Relaxed crystal structures

ThNF (P4/nmm), relaxed in r2SCAN+D4:
{"group": "P4/nmm", "origin": 2, "cell": {"a": 4.014, "c": 6.022}, "sites": [["Th", "2c", 0.25, 0.25, 0.1943], ["N", "2a", 0.75, 0.25, 0], ["F", "2c", 0.25, 0.25, 0.5973]]}

LuTeBr (Pmmn), relaxed in r2SCAN+D4:
{"group": "Pmmn", "origin": 2, "cell": {"a": 4.121, "b": 5.981, "c": 8.146}, "sites": [["Lu", "2a", 0.25, 0.25, 0.1442], ["Te", "2b", 0.25, 0.75, 0.1267], ["Br", "2b", 0.25, 0.75, 0.6302]]}

LuTeBr (P21/m), relaxed in r2SCAN+D4:
{"group": "P2_1/m", "cell": {"a": 7.166, "b": 4.161, "c": 6.914, "beta": 93.35}, "sites": [["Lu", "2e", 0.267, 0.25, -0.0084], ["Te", "2e", 0.5976, 0.25, 0.2631], ["Br", "2e", 0.9074, 0.25, 0.7856]]}

LuTeBr (C2/m), relaxed in r2SCAN+D4:
{"group": "C2/m", "cell": {"a": 7.259, "b": 12.692, "c": 13.599, "beta": 100.48}, "sites": [["Lu", "4g", 0, 0.3348, 0], ["Lu", "8j", 0.7594, 0.3341, 0.2633], ["Te", "4i", 0.3806, 0, 0.1314], ["Te", "8j", 0.379, 0.3322, 0.1308], ["Br", "4i", 0.1746, 0, 0.3783], ["Br", "8j", 0.1111, 0.3112, 0.3776]]}

YTeBr (Cmcm), relaxed in r2SCAN+D4:
{"group": "Cmcm", "cell": {"a": 4.225, "b": 16.322, "c": 6.128}, "sites": [["Y", "4c", 0, 0.3212, 0.25], ["Te", "4c", 0, 0.6835, 0.25], ["Br", "4c", 0, 0.9343, 0.25]]}

GaTeBr (Pnnm), relaxed in r2SCAN+D4:
{"group": "Pnnm", "cell": {"a": 5.999, "b": 15.283, "c": 4.096}, "sites": [["Ga", "4g", 1.0258, 0.3092, 0], ["Te", "4g", 0.7549, 0.3378, 0.5], ["Br", "4g", 0.2696, 0.4279, 0]]}
